Relaxed point defects in SbGaS3 (Cmc21)

Each is one defect in a periodic cell, named by the atoms that it adds and removes. Nearby atoms may have rearranged, and its site needn't be the most stable one. Unless it was free, the lattice is the bulk crystal's, which may come from another functional.

One S vacancy (Ga10S29Sb10, charge +2), loosely relaxed in r2SCAN+rVV10:
49
Lattice="-7.6306 0 5.9395 -1.9077 10.7165 0 -3.8153 0 -11.879" pbc="T T T"
S -3.859 1.285 -10.137
S -5.7 4.266 -9.999
Sb -5.733 7.527 -9.165
Ga -5.72 2.217 -9.042
S -9.54 9.364 -7.579
S -5.836 9.441 -7.533
S -7.614 6.399 -7.427
S -9.532 1.677 -6.893
S -5.75 1.709 -6.875
Ga -7.7 8.441 -6.492
Ga -11.471 8.549 -6.536
Sb -7.69 3.202 -5.802
Sb -11.393 3.345 -5.682
Sb -3.856 3.296 -5.722
S -3.853 9.029 -4.38
S -11.459 9.097 -4.375
S -7.74 8.865 -4.304
S -7.586 1.254 -4.187
S -3.815 1.314 -4.168
S -5.65 4.217 -4.087
S -9.519 4.129 -3.888
Sb -9.578 7.566 -3.288
Ga -9.533 1.999 -3.139
Ga -5.721 2.174 -3.092
Ga -1.884 2.221 -3.114
Sb -5.704 7.209 -3.034
S -5.689 9.345 -1.592
S -9.454 9.443 -1.638
S -7.648 6.424 -1.464
S -3.805 6.374 -1.496
S -1.863 1.724 -0.952
S -9.531 1.481 -0.93
S -5.684 1.695 -0.933
Ga -3.766 8.434 -0.599
Ga -7.577 8.482 -0.531
Ga -11.433 9.861 -0.483
Sb -3.721 3.226 0.075
Sb -7.567 3.328 0.232
S -3.709 8.83 1.604
S -7.588 9.007 1.612
S -7.614 1.323 1.78
S -3.796 1.327 1.763
S -5.78 4.249 1.847
S -9.537 4.262 1.872
Sb -9.523 7.576 2.565
Ga -5.695 2.195 2.826
Sb -5.802 7.232 2.868
S -9.554 9.435 4.302
S -7.677 6.448 4.486

One S vacancy (Ga10S29Sb10, charge -2), loosely relaxed in r2SCAN+rVV10:
49
Lattice="-7.6306 0 5.9395 -1.9077 10.7165 0 -3.8153 0 -11.879" pbc="T T T"
S -3.774 1.382 -10.316
S -5.727 4.371 -10.25
S -7.536 8.973 -10.046
Ga -5.694 2.31 -9.326
Sb -5.343 7.71 -9.031
S -5.738 1.827 -7.168
S -9.502 1.853 -7.192
S -5.778 9.438 -7.156
S -7.667 6.268 -7.068
S -9.644 9.082 -7.143
S -3.798 6.458 -7.03
Ga -7.657 8.356 -6.199
Sb -11.396 3.38 -6.052
Sb -3.79 3.398 -6.05
Ga -3.873 8.554 -6.132
Sb -7.612 3.486 -5.974
Ga -11.513 7.629 -5.921
S -7.636 1.394 -4.412
S -3.79 1.404 -4.441
S -5.688 4.349 -4.274
S -9.492 4.402 -4.259
S -7.695 8.999 -4.059
S -3.864 9.052 -3.982
Ga -9.516 2.335 -3.381
Ga -5.703 2.266 -3.393
Ga -1.855 2.288 -3.411
Sb -9.999 7.705 -2.993
Sb -5.902 7.391 -2.913
S -1.81 1.788 -1.255
S -3.911 6.304 -1.253
S -5.756 9.315 -1.273
S -9.528 1.831 -1.222
S -5.675 1.789 -1.237
S -7.664 6.388 -1.246
S -9.585 9.482 -1.206
Ga -7.693 8.406 -0.277
Ga -3.8 8.352 -0.297
Sb -7.578 3.375 -0.147
Sb -3.747 3.422 -0.097
S -7.575 1.404 1.488
S -3.776 1.387 1.495
S -5.654 4.351 1.545
S -9.507 4.327 1.563
S -7.628 8.851 1.892
Ga -5.666 2.314 2.524
Sb -9.595 7.375 2.873
Sb -5.599 7.246 3.05
S -7.665 5.964 4.209
S -9.459 9.089 4.681

One S vacancy (Ga10S29Sb10, charge +1, atomic moments summing to 0.5 μB), loosely relaxed in r2SCAN+rVV10:
49
Lattice="-7.6306 0 5.9395 -1.9077 10.7165 0 -3.8153 0 -11.879" pbc="T T T"
S -3.874 1.298 -10.148
S -5.732 4.3 -10.017
Ga -5.736 2.249 -9.069
Sb -5.505 7.454 -9.038
S -5.812 9.466 -7.558
S -9.515 9.349 -7.536
S -7.532 6.404 -7.349
S -9.55 1.727 -6.916
S -5.768 1.714 -6.908
Ga -11.46 8.486 -6.526
Ga -7.642 8.448 -6.429
Ga -3.817 9.84 -6.407
Sb -7.667 3.26 -5.778
Sb -3.886 3.283 -5.75
Sb -11.416 3.353 -5.712
S -3.845 9.022 -4.36
S -11.457 9.051 -4.372
S -7.717 8.933 -4.274
S -7.602 1.258 -4.208
S -3.821 1.302 -4.188
S -5.664 4.23 -4.105
S -9.515 4.139 -3.885
Sb -5.809 7.391 -3.178
Ga -9.545 2.003 -3.144
Ga -5.727 2.183 -3.126
Ga -1.882 2.21 -3.139
Sb -9.752 7.434 -3.109
S -5.706 9.353 -1.561
S -9.473 9.462 -1.633
S -7.701 6.437 -1.475
S -3.828 6.366 -1.546
S -5.678 1.704 -0.968
S -1.87 1.754 -0.97
S -9.549 1.486 -0.928
Ga -3.789 8.377 -0.567
Ga -7.603 8.474 -0.515
Sb -3.759 3.297 0.078
Sb -7.565 3.307 0.187
S -3.701 8.808 1.613
S -7.556 8.943 1.639
S -3.808 1.354 1.737
S -7.608 1.312 1.758
S -9.532 4.237 1.826
S -5.789 4.271 1.795
Sb -9.499 7.422 2.693
Ga -5.7 2.229 2.799
Sb -5.629 7.327 2.807
S -9.554 9.375 4.32
S -7.678 6.414 4.47

One S vacancy (Ga10S29Sb10, charge -1, atomic moments summing to 0.5 μB), loosely relaxed in r2SCAN+rVV10:
49
Lattice="-7.6306 0 5.9395 -1.9077 10.7165 0 -3.8153 0 -11.879" pbc="T T T"
S -3.764 1.409 -10.281
S -5.703 4.389 -10.22
S -7.581 8.882 -10.058
Ga -5.676 2.326 -9.282
Sb -5.534 7.455 -9.009
S -5.724 9.389 -7.329
S -7.573 6.336 -7.22
S -9.604 9.204 -7.226
S -9.489 1.838 -7.134
S -5.721 1.827 -7.124
S -3.825 6.357 -7.062
Ga -7.642 8.409 -6.308
Ga -3.869 8.481 -6.237
Sb -11.396 3.398 -6.009
Sb -7.57 3.418 -5.988
Sb -3.76 3.408 -5.967
Ga -11.559 8.079 -5.873
S -7.617 1.413 -4.377
S -3.77 1.375 -4.386
S -5.649 4.344 -4.253
S -9.491 4.423 -4.225
S -7.71 8.924 -4.138
S -3.88 8.993 -4.086
Ga -5.672 2.268 -3.35
Ga -1.843 2.263 -3.35
Ga -9.5 2.358 -3.327
Sb -9.765 7.393 -2.953
Sb -5.797 7.431 -3.045
S -7.789 6.403 -1.36
S -9.627 9.403 -1.364
S -3.945 6.328 -1.281
S -5.791 9.324 -1.347
S -9.493 1.806 -1.179
S -5.666 1.772 -1.192
S -1.818 1.796 -1.187
Ga -7.72 8.427 -0.349
Ga -3.851 8.383 -0.34
Sb -7.571 3.341 -0.101
Sb -3.766 3.401 -0.059
S -7.562 1.382 1.54
S -3.76 1.395 1.551
S -9.482 4.314 1.64
S -5.656 4.354 1.618
S -7.666 8.864 1.824
Ga -5.655 2.311 2.582
Sb -9.562 7.328 2.961
Sb -5.708 7.301 3.02
S -7.699 6.17 4.471
S -9.578 9.227 4.601

One Ga vacancy (Ga9S30Sb10, charge -3), loosely relaxed in r2SCAN+rVV10:
49
Lattice="-7.6306 0 5.9395 -1.9077 10.7165 0 -3.8153 0 -11.879" pbc="T T T"
S -3.776 1.39 -10.357
S -5.686 4.345 -10.286
S -7.732 8.883 -10.046
Ga -5.675 2.297 -9.339
Sb -5.645 7.347 -8.729
S -3.86 6.093 -7.31
S -5.787 9.293 -7.256
S -9.493 1.804 -7.159
S -5.648 1.864 -7.174
S -9.623 9.298 -7.23
S -7.715 6.336 -7.14
Ga -7.608 8.447 -6.273
Ga -11.484 8.317 -6.153
Sb -11.406 3.435 -6.026
Sb -7.588 3.42 -6.017
Sb -3.789 3.501 -6.042
S -7.599 1.391 -4.423
S -3.785 1.378 -4.396
S -9.502 4.354 -4.344
S -5.732 4.359 -4.269
S -3.831 8.665 -4.276
S -7.629 8.975 -4.13
S -11.448 8.897 -4.015
Ga -9.498 2.306 -3.394
Ga -5.669 2.277 -3.38
Ga -1.901 2.276 -3.379
Sb -5.706 7.538 -3.141
Sb -9.603 7.297 -2.666
S -3.835 6.325 -1.276
S -9.502 9.315 -1.279
S -5.719 9.347 -1.347
S -5.722 1.824 -1.213
S -1.89 1.811 -1.21
S -9.519 1.911 -1.222
S -7.691 6.32 -1.018
Ga -3.876 8.351 -0.306
Ga -7.668 8.472 -0.305
Sb -3.782 3.377 -0.109
Sb -7.601 3.481 -0.036
S -7.618 1.396 1.531
S -3.786 1.388 1.521
S -9.48 4.364 1.694
S -5.666 4.351 1.679
S -7.648 8.995 1.871
Ga -5.699 2.273 2.563
Sb -9.683 7.454 2.887
Sb -5.776 7.387 2.992
S -9.569 9.292 4.675
S -7.615 6.283 4.813

One Ga vacancy (Ga9S30Sb10, charge -2, atomic moments summing to 0.7 μB), loosely relaxed in r2SCAN+rVV10:
49
Lattice="-7.6306 0 5.9395 -1.9077 10.7165 0 -3.8153 0 -11.879" pbc="T T T"
S -3.759 1.423 -10.344
S -5.696 4.364 -10.306
S -7.687 8.871 -10.044
Ga -5.664 2.328 -9.328
Sb -5.681 7.381 -8.733
S -3.818 6.006 -7.435
S -9.615 9.309 -7.26
S -5.63 1.87 -7.165
S -7.671 6.336 -7.168
S -5.781 9.292 -7.218
S -9.477 1.808 -7.147
Ga -7.632 8.443 -6.284
Ga -11.488 8.356 -6.186
Sb -11.401 3.434 -6.03
Sb -7.576 3.417 -6.012
Sb -3.779 3.478 -6.001
S -7.604 1.411 -4.402
S -3.796 1.375 -4.392
S -9.489 4.398 -4.355
S -3.865 8.586 -4.308
S -5.719 4.365 -4.24
S -7.716 8.873 -4.105
S -11.443 8.912 -4.032
Ga -5.677 2.285 -3.353
Ga -1.892 2.262 -3.364
Ga -9.495 2.359 -3.378
Sb -5.69 7.467 -3.087
Sb -9.631 7.388 -2.621
S -5.72 9.352 -1.362
S -3.866 6.337 -1.275
S -5.724 1.788 -1.196
S -1.872 1.787 -1.2
S -9.536 1.917 -1.209
S -9.532 9.374 -1.235
S -7.761 6.357 -1.088
Ga -3.865 8.379 -0.316
Ga -7.671 8.507 -0.319
Sb -3.769 3.35 -0.108
Sb -7.588 3.435 -0.034
S -7.607 1.386 1.539
S -3.766 1.384 1.536
S -9.474 4.346 1.701
S -5.656 4.343 1.668
S -7.644 8.971 1.863
Ga -5.68 2.274 2.573
Sb -9.69 7.434 2.884
Sb -5.793 7.364 2.992
S -9.576 9.308 4.636
S -7.597 6.312 4.798

One Sb vacancy (Ga10S30Sb9, charge -3), relaxed in r2SCAN+rVV10:
49
Lattice="-7.6306 0 5.9395 -1.9077 10.7165 0 -3.8153 0 -11.879" pbc="T T T"
S -5.686 4.388 -10.111
S -7.63 8.857 -10.116
S -3.793 1.104 -10.04
Ga -5.528 2.293 -9.269
Sb -5.755 7.228 -8.993
S -9.564 9.312 -7.368
S -5.756 9.276 -7.372
S -7.696 6.33 -7.275
S -3.848 6.321 -7.225
S -5.785 1.847 -7.066
S -9.66 2.007 -7.076
Ga -11.449 8.365 -6.35
Ga -7.654 8.394 -6.346
Ga -3.839 8.416 -6.345
Sb -3.88 3.317 -5.959
Sb -7.884 3.356 -5.955
S -7.684 1.443 -4.296
S -3.825 1.439 -4.27
S -5.647 4.428 -4.178
S -11.436 8.743 -4.18
S -7.669 8.813 -4.177
S -3.848 8.893 -4.183
S -9.529 4.417 -4.11
Ga -9.707 2.317 -3.312
Ga -5.773 2.379 -3.276
Ga -1.884 2.415 -3.239
Sb -9.53 7.133 -2.99
Sb -5.712 7.313 -3.033
S -9.576 9.292 -1.447
S -5.741 9.35 -1.441
S -3.803 6.387 -1.31
S -7.611 6.372 -1.243
S -9.525 1.813 -1.107
S -5.702 1.801 -1.143
S -1.696 1.961 -1.109
Ga -7.661 8.466 -0.395
Ga -3.82 8.456 -0.402
Sb -7.563 3.334 -0.051
Sb -3.456 3.378 -0.013
S -3.756 1.464 1.625
S -7.587 1.482 1.661
S -9.535 4.42 1.662
S -5.725 4.475 1.661
S -7.644 8.925 1.766
Ga -5.628 2.469 2.673
Sb -9.528 7.292 2.913
Sb -5.755 7.264 2.895
S -9.533 9.328 4.506
S -7.659 6.308 4.583

One interstitial S atom (Ga10S31Sb10, charge -2), loosely relaxed in r2SCAN+rVV10:
51
Lattice="-7.6306 0 5.9395 -1.9077 10.7165 0 -3.8153 0 -11.879" pbc="T T T"
S -5.788 4.401 -10.383
S -3.803 1.493 -10.324
S -7.682 9.206 -9.961
Ga -5.713 2.412 -9.287
Sb -5.628 7.391 -9.048
S -3.825 5.949 -8.089
S -5.578 9.273 -7.28
S -9.507 9.417 -7.256
S -9.505 1.835 -7.158
S -7.613 6.441 -7.196
S -5.589 1.977 -7.139
Ga -7.55 8.48 -6.256
Ga -11.438 8.506 -6.247
Sb -11.428 3.382 -6.097
Sb -7.573 3.401 -6.026
Ga -3.808 8.573 -5.945
Sb -3.814 3.852 -5.657
S -3.97 6.578 -5.03
S -7.682 1.392 -4.422
S -3.837 1.517 -4.383
S -9.495 4.398 -4.418
S -7.518 9.16 -4.165
S -11.383 8.969 -4.087
S -5.875 4.315 -4.042
S -3.833 9.477 -3.833
Ga -9.525 2.411 -3.352
Ga -5.774 2.187 -3.3
Ga -1.905 2.221 -3.3
Sb -5.59 7.704 -3.083
Sb -9.501 7.255 -2.95
S -9.636 9.254 -1.287
S -9.612 2.042 -1.177
S -5.825 9.55 -1.203
S -5.835 1.718 -1.14
S -1.9 1.758 -1.137
S -7.73 6.388 -1.138
S -3.81 6.624 -1.141
Ga -7.649 8.454 -0.27
Ga -3.859 8.695 -0.23
Sb -7.634 3.365 -0.094
Sb -3.826 3.426 -0.09
S -3.799 1.464 1.534
S -7.611 1.416 1.559
S -5.647 4.405 1.664
S -9.435 4.35 1.896
S -7.643 9.054 1.875
Ga -5.694 2.35 2.567
Sb -5.693 7.544 2.933
Sb -9.677 7.586 3.009
S -7.651 6.492 4.651
S -9.509 9.536 4.717

One interstitial S atom (Ga10S31Sb10, charge -1, atomic moments summing to 0.6 μB), loosely relaxed in r2SCAN+rVV10:
51
Lattice="-7.6306 0 5.9395 -1.9077 10.7165 0 -3.8153 0 -11.879" pbc="T T T"
S -5.775 4.404 -10.251
S -3.82 1.478 -10.241
S -7.654 9.174 -10.058
Ga -5.718 2.404 -9.195
Sb -5.655 7.469 -9.095
S -3.805 6.045 -7.907
S -5.624 9.398 -7.394
S -7.613 6.472 -7.268
S -9.502 9.432 -7.33
S -9.512 1.852 -7.056
S -5.656 1.915 -7.039
Ga -11.418 8.528 -6.307
Ga -7.539 8.514 -6.334
Sb -11.434 3.38 -5.992
Ga -3.845 8.705 -6.039
Sb -7.591 3.432 -5.883
Sb -3.821 3.557 -5.727
S -4.272 6.611 -5.487
S -7.68 1.4 -4.319
S -3.826 1.46 -4.279
S -9.519 4.386 -4.257
S -11.385 8.998 -4.154
S -7.512 9.112 -4.207
S -5.813 4.299 -4.014
S -3.804 9.455 -3.911
Ga -5.772 2.209 -3.198
Ga -1.884 2.281 -3.23
Ga -9.544 2.365 -3.248
Sb -5.565 7.697 -3.184
Sb -9.47 7.297 -2.995
S -9.613 9.282 -1.356
S -7.675 6.412 -1.27
S -5.8 9.519 -1.302
S -3.787 6.576 -1.215
S -1.898 1.781 -1.072
S -9.586 1.93 -1.076
S -5.795 1.735 -1.041
Ga -7.631 8.453 -0.34
Ga -3.852 8.639 -0.325
Sb -7.626 3.403 0.012
Sb -3.821 3.42 -0.009
S -7.605 1.446 1.645
S -3.803 1.47 1.634
S -5.682 4.413 1.719
S -7.631 9.034 1.808
S -9.485 4.369 1.864
Ga -5.695 2.37 2.669
Sb -5.659 7.524 2.882
Sb -9.577 7.542 2.975
S -7.66 6.503 4.582
S -9.502 9.497 4.602

One interstitial Ga atom (Ga11S30Sb10, charge +3), loosely relaxed in r2SCAN+rVV10:
51
Lattice="-7.6306 0 5.9395 -1.9077 10.7165 0 -3.8153 0 -11.879" pbc="T T T"
S -3.76 1.324 -10.157
S -5.647 4.28 -10.09
Sb -5.735 7.583 -9.311
Ga -5.668 2.231 -9.139
S -9.546 9.345 -7.467
S -5.764 9.344 -7.516
S -7.75 6.337 -7.368
S -3.702 6.335 -7.291
S -9.511 1.612 -6.975
S -5.681 1.743 -6.956
Ga -3.794 8.486 -6.593
Ga -7.644 8.402 -6.429
Ga -11.466 8.523 -6.426
Sb -7.568 3.195 -5.978
Sb -11.48 3.189 -5.945
Sb -3.825 3.443 -5.77
S -3.812 9.042 -4.425
S -7.673 8.838 -4.259
S -7.657 1.367 -4.217
S -3.878 1.41 -4.208
S -5.782 4.352 -4.193
S -11.392 8.909 -4.245
S -9.542 4.339 -4.099
Ga -5.781 2.331 -3.187
Sb -9.619 6.723 -3.172
Sb -5.853 7.435 -3.228
Ga -9.533 2.259 -3.147
Ga -2.088 2.326 -3.084
S -5.682 9.399 -1.613
S -7.583 6.422 -1.506
S -9.522 9.73 -1.286
S -3.769 6.348 -1.236
S -1.894 1.676 -0.986
S -9.521 1.822 -0.976
S -5.76 1.859 -1.01
Ga -7.601 8.542 -0.629
Ga -3.821 8.5 -0.503
Sb -7.593 3.358 -0.033
Sb -3.743 3.453 0.203
Ga -9.524 10.105 1.004
S -7.641 9.002 1.555
S -3.764 1.358 1.683
S -3.86 8.987 1.673
S -7.647 1.546 1.814
S -5.664 4.306 1.845
S -9.569 4.346 1.913
Ga -5.544 2.274 2.807
Sb -5.661 7.244 2.957
Sb -9.584 7.04 3.087
S -9.551 9.337 4.373
S -7.674 6.359 4.628

One interstitial Ga atom (Ga11S30Sb10, charge +1), loosely relaxed in r2SCAN+rVV10:
51
Lattice="-7.6306 0 5.9395 -1.9077 10.7165 0 -3.8153 0 -11.879" pbc="T T T"
S -3.817 1.266 -10.253
S -5.703 4.176 -10.075
S -7.541 8.908 -10.038
Ga -5.781 2.046 -9.246
Sb -5.638 7.493 -8.919
S -9.511 9.379 -7.343
S -5.642 9.436 -7.297
S -9.647 1.585 -7.06
S -5.844 1.698 -7.06
S -7.575 6.494 -7.112
S -3.572 6.536 -7.069
Sb -5.04 4.307 -6.757
Ga -11.386 8.462 -6.257
Ga -7.586 8.567 -6.255
Ga -3.705 8.612 -6.216
Sb -7.925 3.146 -6.03
Ga -3.128 2.932 -5.78
Sb -11.548 3.313 -5.848
S -3.764 1.244 -4.303
S -7.629 1.342 -4.306
S -5.82 4.419 -4.344
S -9.621 4.25 -4.185
S -11.381 9.005 -4.101
S -7.554 9.047 -4.089
S -3.693 9.025 -4.048
Ga -5.623 2.324 -3.455
Ga -9.562 2.207 -3.254
Ga -1.842 2.108 -3.249
Sb -5.615 7.391 -2.972
Sb -9.366 7.479 -3.046
S -9.416 9.403 -1.379
S -5.664 1.839 -1.25
S -7.541 6.404 -1.326
S -3.789 6.368 -1.283
S -5.637 9.354 -1.345
S -1.895 1.643 -1.085
S -9.353 1.664 -1.117
Ga -7.535 8.429 -0.326
Ga -3.74 8.407 -0.327
Sb -3.766 3.242 -0.05
Sb -7.466 3.343 0.04
S -3.848 1.227 1.525
S -7.562 1.281 1.564
S -9.507 4.173 1.721
S -5.643 4.216 1.787
S -7.549 8.893 1.839
Ga -5.689 2.128 2.659
Sb -9.448 7.375 2.921
Sb -5.643 7.313 3.042
S -9.48 9.316 4.557
S -7.563 6.391 4.727

One interstitial Ga atom (Ga11S30Sb10, charge +2, atomic moments summing to 0.5 μB), loosely relaxed in r2SCAN+rVV10:
51
Lattice="-7.6306 0 5.9395 -1.9077 10.7165 0 -3.8153 0 -11.879" pbc="T T T"
S -3.799 1.279 -10.195
S -5.643 4.27 -10.052
Ga -5.652 2.212 -9.113
Sb -5.695 7.368 -9.125
S -5.745 9.345 -7.523
S -9.563 9.377 -7.468
S -7.708 6.408 -7.391
S -3.856 6.353 -7.442
S -9.498 1.686 -6.968
S -5.671 1.716 -6.951
Ga -3.844 8.383 -6.537
Ga -11.463 8.523 -6.408
Ga -7.636 8.497 -6.441
Sb -3.851 3.349 -5.875
Sb -11.379 3.284 -5.828
Sb -7.63 3.28 -5.839
S -3.789 9.008 -4.38
S -7.675 8.874 -4.256
S -7.593 1.299 -4.241
S -3.841 1.398 -4.219
S -11.417 8.985 -4.234
S -9.52 4.187 -4.12
S -5.756 4.307 -4.121
Sb -9.622 7.282 -3.498
Ga -9.515 2.135 -3.187
Ga -5.753 2.262 -3.164
Ga -2.072 2.384 -3.104
Sb -5.819 7.245 -3.076
S -5.715 9.344 -1.607
S -7.57 6.377 -1.499
S -3.815 6.349 -1.326
S -9.548 9.61 -1.301
S -1.924 1.719 -1.012
S -9.508 1.802 -0.981
S -5.745 1.824 -0.979
Ga -7.611 8.452 -0.6
Ga -3.859 8.477 -0.477
Sb -7.591 3.427 0.021
Sb -3.712 3.353 0.123
Ga -9.552 10.162 0.95
S -7.678 9.019 1.569
S -3.776 1.368 1.711
S -3.874 8.923 1.69
S -7.631 1.572 1.83
S -9.544 4.374 1.832
S -5.685 4.357 1.82
Ga -5.534 2.36 2.821
Sb -5.639 7.326 2.899
Sb -9.539 7.114 3.063
S -9.577 9.334 4.408
S -7.688 6.381 4.688

One interstitial Sb atom (Ga10S30Sb11, charge +5), loosely relaxed in r2SCAN+rVV10:
51
Lattice="-7.6306 0 5.9395 -1.9077 10.7165 0 -3.8153 0 -11.879" pbc="T T T"
S -3.808 1.196 -10.379
S -5.528 4.25 -10.265
S -7.724 8.722 -9.954
Ga -5.694 2.148 -9.337
Sb -5.61 7.273 -8.757
S -9.722 1.894 -7.286
S -5.78 9.35 -7.295
S -5.681 1.763 -7.147
S -7.693 6.337 -7.077
S -9.684 9.122 -7.145
S -3.757 6.525 -7.029
Sb -3.876 3.328 -6.2
Ga -7.634 8.442 -6.181
Ga -3.779 8.673 -6.243
Ga -11.387 7.943 -6.102
Sb -7.614 3.382 -6.048
Sb -11.434 3.248 -5.924
S -7.614 1.336 -4.506
S -3.729 1.504 -4.439
S -9.659 4.262 -4.414
S -5.849 4.393 -4.447
S -11.476 8.775 -4.039
S -7.661 9.039 -4.039
S -3.774 8.996 -4.04
Ga -9.526 2.152 -3.462
Ga -5.716 2.328 -3.507
Ga -1.91 2.592 -3.429
Sb -5.954 7.485 -2.968
Sb -9.582 7.387 -2.863
S -9.563 9.515 -1.441
S -9.462 1.862 -1.265
S -5.692 1.946 -1.3
S -1.705 1.864 -1.327
S -3.939 6.102 -1.276
S -5.638 9.386 -1.304
S -7.561 6.603 -1.157
S -1.897 9.007 -0.878
Sb -7.516 3.491 -0.494
Ga -7.684 8.725 -0.317
Ga -3.977 8.153 -0.234
Sb -3.71 3.433 -0.063
S -7.617 1.797 1.355
S -5.487 4.534 1.434
S -3.838 1.394 1.527
S -9.605 4.641 1.629
S -7.612 9.015 1.89
Ga -5.654 2.553 2.469
Sb -9.5 10.252 2.869
Sb -5.558 7.218 3.063
Sb -9.6 6.624 3.187
S -7.763 5.823 4.785

One interstitial Sb atom (Ga10S30Sb11, charge +3), relaxed in r2SCAN+rVV10:
51
Lattice="-7.6306 0 5.9395 -1.9077 10.7165 0 -3.8153 0 -11.879" pbc="T T T"
S -3.807 1.362 -10.425
S -5.678 4.318 -10.281
S -7.597 9.009 -9.989
Ga -5.643 2.279 -9.295
Sb -5.837 7.254 -9.067
S -3.954 5.95 -7.414
S -7.659 6.378 -7.301
S -9.507 9.408 -7.315
S -5.649 9.114 -7.218
S -9.532 1.672 -7.133
S -5.571 1.819 -7.128
Ga -7.685 8.381 -6.256
Ga -11.444 8.581 -6.269
Ga -3.868 7.793 -6.232
Sb -7.645 3.269 -6.148
Sb -11.435 3.374 -6.084
Sb -2.002 0.196 -5.891
Sb -3.925 3.611 -5.87
S -7.622 1.328 -4.468
S -9.512 4.352 -4.486
S -3.761 1.425 -4.278
S -5.812 4.347 -4.223
S -3.856 8.682 -4.185
S -7.669 8.846 -4.08
S -11.447 8.959 -4.081
Ga -9.539 2.291 -3.576
Ga -5.898 2.31 -3.269
Ga -1.924 2.474 -3.241
Sb -9.566 7.401 -3.194
Sb -5.741 7.188 -2.754
S -5.773 9.324 -1.36
S -9.51 2.331 -1.342
S -9.697 9.09 -1.26
S -1.948 1.755 -1.165
S -7.676 6.356 -1.167
S -5.805 1.802 -1.136
S -3.813 6.411 -1.088
Ga -3.824 8.538 -0.285
Ga -7.633 8.423 -0.244
Sb -3.75 3.297 -0.081
Sb -7.482 3.651 0.131
S -3.747 1.331 1.538
S -7.721 1.482 1.602
S -5.67 4.309 1.838
S -9.508 4.512 1.765
S -7.695 9.014 1.881
Ga -5.575 2.204 2.621
Sb -5.756 7.477 2.916
Sb -9.47 7.318 3.125
S -9.574 9.418 4.575
S -7.595 6.476 4.755

S in place of one Ga atom (Ga9S31Sb10, charge +1), loosely relaxed in r2SCAN+rVV10:
50
Lattice="-7.6306 0 5.9395 -1.9077 10.7165 0 -3.8153 0 -11.879" pbc="T T T"
S -3.814 1.347 -10.245
S -5.703 4.32 -10.155
Ga -5.701 2.274 -9.198
Sb -5.81 7.464 -8.795
S -9.707 9.294 -7.421
S -6.134 9.5 -7.429
S -7.736 6.337 -7.225
S -9.51 1.737 -7.042
S -5.7 1.785 -7.029
S -3.803 6.914 -6.642
Ga -7.826 8.427 -6.367
Ga -11.539 8.398 -6.324
S -3.768 8.887 -6.191
Sb -3.799 3.345 -5.974
Sb -11.425 3.31 -5.918
Sb -7.642 3.335 -5.913
S -7.619 1.366 -4.294
S -3.804 1.428 -4.323
S -3.747 9.161 -4.253
S -9.533 4.319 -4.195
S -5.72 4.344 -4.189
S -7.702 8.837 -4.191
S -11.501 8.964 -4.158
Ga -9.532 2.259 -3.264
Ga -5.717 2.291 -3.254
Ga -1.866 2.312 -3.269
Sb -5.733 7.135 -3.026
Sb -9.557 7.561 -3.019
S -5.577 9.288 -1.555
S -9.198 9.507 -1.506
S -3.82 6.238 -1.421
S -7.485 6.344 -1.398
S -9.568 1.741 -1.099
S -5.677 1.731 -1.11
S -1.874 1.731 -1.13
Ga -3.791 8.3 -0.475
Ga -7.458 8.437 -0.479
Sb -7.558 3.3 -0.012
Sb -3.747 3.294 0.011
S -3.782 1.336 1.645
S -7.598 1.379 1.635
S -9.492 4.347 1.701
S -5.692 4.305 1.701
S -3.832 8.739 1.707
S -7.608 8.834 1.696
Ga -5.676 2.267 2.681
Sb -9.485 7.222 2.876
Sb -5.76 7.273 2.883
S -9.578 9.285 4.459
S -7.781 6.316 4.59

S in place of one Sb atom (Ga10S31Sb9, charge +1), loosely relaxed in r2SCAN+rVV10:
50
Lattice="-7.6306 0 5.9395 -1.9077 10.7165 0 -3.8153 0 -11.879" pbc="T T T"
S -3.783 1.388 -10.44
S -5.42 4.255 -10.373
S -7.653 8.935 -10.038
Ga -5.722 2.292 -9.268
Sb -5.765 7.354 -8.924
S -9.601 9.315 -7.279
S -5.763 9.308 -7.311
S -7.678 6.359 -7.172
S -3.835 6.364 -7.224
S -9.641 1.833 -7.062
S -5.654 1.794 -7.132
Ga -7.676 8.419 -6.251
Ga -3.841 8.406 -6.263
Ga -11.492 8.358 -6.25
Sb -7.619 3.357 -6.03
Sb -3.772 3.422 -5.947
S -11.423 3.097 -5.764
S -9.722 4.253 -4.464
S -7.587 1.387 -4.388
S -3.751 1.438 -4.316
S -5.77 4.374 -4.275
S -11.509 8.922 -4.097
S -3.829 8.948 -4.117
S -7.661 8.971 -4.104
Ga -9.447 2.29 -3.35
Ga -5.683 2.327 -3.33
Ga -1.817 2.343 -3.292
Sb -9.547 7.388 -2.996
Sb -5.729 7.392 -2.998
S -9.572 9.333 -1.372
S -5.747 9.346 -1.361
S -7.662 6.383 -1.283
S -3.881 6.354 -1.267
S -9.523 1.838 -1.201
S -5.67 1.805 -1.169
S -1.756 1.83 -1.102
Ga -7.651 8.426 -0.321
Ga -3.853 8.402 -0.314
Sb -3.775 3.353 -0.08
Sb -7.568 3.408 -0.043
S -7.598 1.413 1.564
S -3.818 1.424 1.621
S -9.477 4.382 1.677
S -5.64 4.387 1.656
S -7.666 8.921 1.84
Ga -5.745 2.357 2.641
Sb -9.569 7.341 2.964
Sb -5.763 7.348 2.982
S -9.572 9.297 4.59
S -7.676 6.306 4.687
